Relaxed surfaces of RuMo2B2 (P4/mnc)

Miller indices refer to the conventional cell with roughly a = 5.9 Å, c = 6.4 Å. A slab's termination, or an adsorbate's site, needn't be the most stable one. Unless it was free, the lattice is the bulk crystal's, which may come from another functional.

A (212) slab (40 B, 40 Mo and 20 Ru atoms), relaxed in RPBE:
100
Lattice="8.7485 0 0 -3.9887 12.5923 0 0 0 24.4891" pbc="T T F"
Ru 3.547 1.135 7.362
Mo 1.118 0.451 7.936
B 7.531 0.608 7.907
B 6.377 3.911 8.022
B 1.173 6.936 7.964
Ru 1.511 4.69 8.118
Mo 3.448 6.567 8.055
B -0.003 10.133 8.052
B -0.863 11.659 8.212
Mo 1.495 11.91 8.241
B 1.978 2.514 8.344
B 5.484 5.389 8.342
Mo -0.921 5.648 8.281
Ru 4.07 11.019 8.295
Mo 4.026 3.654 8.368
Mo 2.12 9.138 8.449
Mo -2.255 9.745 8.378
B 4.352 8.687 8.485
Mo -0.371 2.724 8.59
Ru 5.902 1.89 8.79
Ru -0.241 8.165 9.163
Mo 5.884 7.332 9.573
Mo 3.437 0.994 9.905
B 1.169 1.516 9.891
B 3.515 7.762 9.891
B 2.386 10.9 10.014
Ru -2.561 11.659 10.01
B 0.02 4.624 10.069
Mo 7.764 0.272 10.186
Mo 1.551 6.358 10.194
Mo 6.47 4.23 10.295
Mo -0.045 10.69 10.311
Ru 4.155 5.486 10.405
Mo 2.144 3.575 10.488
B -0.889 6.198 10.454
B 1.491 12.45 10.459
B 4.396 3.136 10.575
B -1.964 9.355 10.571
Mo 4.425 9.718 10.654
Ru 1.794 8.891 10.997
Ru -0.24 2.682 11.318
Mo 5.886 1.838 11.69
B 3.523 2.214 11.893
Mo -0.551 8.042 11.918
B 5.898 8.435 11.877
B 4.811 11.682 11.977
Mo 1.552 0.862 12.139
B 2.412 5.367 12.053
Ru 6.16 6.167 12.093
Mo 3.755 7.377 12.22
Mo 2.547 11.246 12.269
B 7.879 0.664 12.436
Mo -0.01 5.169 12.35
Ru 0.142 12.456 12.396
B 1.492 6.941 12.512
B 6.768 3.817 12.596
B 0.404 10.188 12.612
Mo -1.896 10.581 12.571
Mo 4.405 4.193 12.799
Ru 1.783 3.349 13.171
Ru 4.508 9.732 13.492
Mo 1.877 8.905 13.835
B 5.895 2.895 13.914
B -0.482 9.268 13.918
Mo -0.602 2.456 14.001
B 4.812 6.173 14.03
B -1.557 12.425 14.035
Ru 6.136 0.545 14.084
Mo 3.821 1.801 14.194
Mo -2.401 7.933 14.178
Mo 2.527 5.759 14.303
Mo 4.751 12.265 14.295
B 1.523 1.407 14.42
Ru 0.115 6.964 14.479
B 3.916 7.724 14.475
B 0.373 4.515 14.598
Mo 6.854 5.037 14.584
B 2.787 10.861 14.598
Mo 0.419 11.291 14.916
Ru -2.205 10.458 15.326
Ru 4.389 4.14 15.699
Mo 1.914 3.307 15.899
Mo 4.182 9.485 16.04
B 1.95 9.937 16.005
B 4.807 0.642 16.147
Mo 6.265 2.377 16.121
B -0.436 3.517 16.145
Mo -0.191 8.878 16.111
Mo 2.463 0.382 16.208
Mo 4.807 6.713 16.248
Ru 2.233 7.604 16.194
B -1.583 6.964 16.277
Ru 0.031 1.341 16.371
B -2.443 8.49 16.437
Mo 2.854 12.056 16.434
B 3.914 2.12 16.467
B -3.619 11.687 16.525
B 2.76 5.423 16.582
Mo 0.424 5.58 16.553
Ru 6.744 4.896 17.127

A (212) slab with H added as an adsorbate (40 B, 1 H, 40 Mo and 20 Ru atoms), relaxed in RPBE with the first 58 atoms held:
101
Lattice="8.7485 0 0 -3.9887 12.5923 0 0 0 24.4891" pbc="T T F"
Ru 3.547 1.135 6.112
Mo 1.118 0.451 6.686
B 7.531 0.608 6.657
B 1.173 6.936 6.714
B 6.377 3.911 6.772
Mo 3.448 6.567 6.805
B -0.003 10.133 6.802
Ru 1.511 4.69 6.868
Mo -0.921 5.648 7.031
Ru 4.07 11.019 7.045
B -0.863 11.659 6.962
Mo 1.495 11.91 6.991
B 1.978 2.514 7.094
Mo 4.026 3.654 7.118
B 5.484 5.389 7.092
Mo -2.255 9.745 7.128
B 4.352 8.687 7.235
Mo 2.12 9.138 7.199
Mo -0.371 2.724 7.34
Ru 5.902 1.89 7.54
Ru -0.241 8.165 7.913
Mo 5.884 7.332 8.323
B 1.169 1.516 8.641
B 3.515 7.762 8.641
Mo 3.437 0.994 8.655
B 0.02 4.624 8.819
B 2.386 10.9 8.764
Ru -2.561 11.659 8.76
Mo 7.764 0.272 8.936
Mo 1.551 6.358 8.944
Mo 6.47 4.23 9.045
Mo -0.045 10.69 9.061
Mo 2.144 3.575 9.238
Ru 4.155 5.486 9.155
B -0.889 6.198 9.204
B 1.491 12.45 9.209
B 4.396 3.136 9.325
B -1.964 9.355 9.321
Mo 4.425 9.718 9.404
Ru 1.794 8.891 9.747
Ru -0.24 2.682 10.068
Mo 5.886 1.838 10.44
B 3.523 2.214 10.643
B 5.898 8.435 10.627
Mo -0.551 8.042 10.668
B 4.811 11.682 10.727
B 2.412 5.367 10.803
Ru 6.16 6.167 10.843
Mo 1.552 0.862 10.889
Mo 3.755 7.377 10.97
Mo 2.547 11.246 11.019
Mo -0.01 5.169 11.1
Ru 0.142 12.456 11.146
B 7.879 0.664 11.186
B 6.768 3.817 11.346
B 1.492 6.941 11.262
Mo -1.896 10.581 11.321
B 0.404 10.188 11.362
Mo 4.402 4.194 11.546
Ru 1.781 3.348 11.919
Ru 4.509 9.738 12.239
Mo 1.879 8.904 12.58
B 5.896 2.897 12.665
B -0.484 9.269 12.67
Ru 6.14 0.54 12.834
Mo -0.603 2.45 12.757
B 4.809 6.173 12.78
B -1.558 12.428 12.783
Mo 3.825 1.803 12.942
Mo -2.402 7.932 12.927
Mo 2.524 5.759 13.052
Mo 4.751 12.268 13.053
B 1.521 1.412 13.18
Ru 0.115 6.97 13.228
B 3.915 7.726 13.221
B 0.372 4.518 13.347
Mo 6.856 5.04 13.331
B 2.787 10.859 13.342
Mo 0.416 11.29 13.67
Ru -2.207 10.457 14.072
Ru 4.39 4.152 14.449
Mo 1.922 3.315 14.645
Mo 4.185 9.481 14.788
B 1.95 9.936 14.755
B 4.802 0.636 14.886
Mo 6.249 2.374 14.866
B -0.433 3.54 14.855
Ru 2.234 7.61 14.942
Mo -0.192 8.875 14.865
Mo 2.481 0.375 14.953
Mo 4.806 6.713 14.997
B -1.583 6.973 15.035
Ru 0.081 1.356 15.153
B 3.916 2.119 15.215
B -2.444 8.495 15.189
Mo 2.85 12.039 15.189
B 2.756 5.433 15.332
Mo 0.418 5.588 15.302
B -3.624 11.682 15.264
Ru 6.735 4.911 15.873
H 7.318 1.175 16.124

A (212) slab with H added as an adsorbate (40 B, 1 H, 40 Mo and 20 Ru atoms), relaxed in RPBE with the first 58 atoms held:
101
Lattice="8.7485 0 0 -3.9887 12.5923 0 0 0 24.4891" pbc="T T F"
Ru 3.547 1.135 6.112
Mo 1.118 0.451 6.686
B 7.531 0.608 6.657
B 1.173 6.936 6.714
B 6.377 3.911 6.772
Mo 3.448 6.567 6.805
B -0.003 10.133 6.802
Ru 1.511 4.69 6.868
Mo -0.921 5.648 7.031
Ru 4.07 11.019 7.045
B -0.863 11.659 6.962
Mo 1.495 11.91 6.991
B 1.978 2.514 7.094
Mo 4.026 3.654 7.118
B 5.484 5.389 7.092
Mo -2.255 9.745 7.128
B 4.352 8.687 7.235
Mo 2.12 9.138 7.199
Mo -0.371 2.724 7.34
Ru 5.902 1.89 7.54
Ru -0.241 8.165 7.913
Mo 5.884 7.332 8.323
B 1.169 1.516 8.641
B 3.515 7.762 8.641
Mo 3.437 0.994 8.655
B 0.02 4.624 8.819
B 2.386 10.9 8.764
Ru -2.561 11.659 8.76
Mo 7.764 0.272 8.936
Mo 1.551 6.358 8.944
Mo 6.47 4.23 9.045
Mo -0.045 10.69 9.061
Mo 2.144 3.575 9.238
Ru 4.155 5.486 9.155
B -0.889 6.198 9.204
B 1.491 12.45 9.209
B 4.396 3.136 9.325
B -1.964 9.355 9.321
Mo 4.425 9.718 9.404
Ru 1.794 8.891 9.747
Ru -0.24 2.682 10.068
Mo 5.886 1.838 10.44
B 3.523 2.214 10.643
B 5.898 8.435 10.627
Mo -0.551 8.042 10.668
B 4.811 11.682 10.727
B 2.412 5.367 10.803
Ru 6.16 6.167 10.843
Mo 1.552 0.862 10.889
Mo 3.755 7.377 10.97
Mo 2.547 11.246 11.019
Mo -0.01 5.169 11.1
Ru 0.142 12.456 11.146
B 7.879 0.664 11.186
B 6.768 3.817 11.346
B 1.492 6.941 11.262
Mo -1.896 10.581 11.321
B 0.404 10.188 11.362
Mo 4.401 4.193 11.549
Ru 1.776 3.349 11.92
Ru 4.506 9.732 12.243
Mo 1.876 8.902 12.584
Mo -0.606 2.452 12.749
B 5.893 2.896 12.663
B -0.487 9.273 12.669
Ru 6.135 0.545 12.838
B 4.812 6.167 12.808
B -1.557 12.424 12.783
Mo 3.823 1.802 12.943
Mo -2.416 7.928 12.93
Mo 4.753 12.265 13.044
Mo 2.525 5.764 13.052
B 1.524 1.406 13.168
Ru 0.106 6.966 13.241
B 3.916 7.726 13.218
B 0.371 4.516 13.344
Mo 6.852 5.034 13.34
B 2.796 10.857 13.349
Mo 0.422 11.292 13.67
Ru -2.198 10.455 14.065
Ru 4.387 4.14 14.431
Mo 1.923 3.302 14.643
Mo 4.191 9.477 14.798
B 1.959 9.941 14.75
B 4.813 0.641 14.899
Mo 6.28 2.386 14.867
B -0.429 3.512 14.906
Ru 2.238 7.608 14.941
Mo -0.175 8.876 14.863
Mo 2.468 0.381 14.954
Mo 4.812 6.715 15.048
B -1.561 6.962 14.992
Ru 0.029 1.335 15.123
B 3.921 2.119 15.212
B -2.423 8.492 15.179
Mo 2.862 12.063 15.182
B 2.739 5.423 15.322
Mo 0.411 5.561 15.308
B -3.61 11.681 15.272
Ru 6.698 4.92 15.909
H 5.491 5.87 16.733
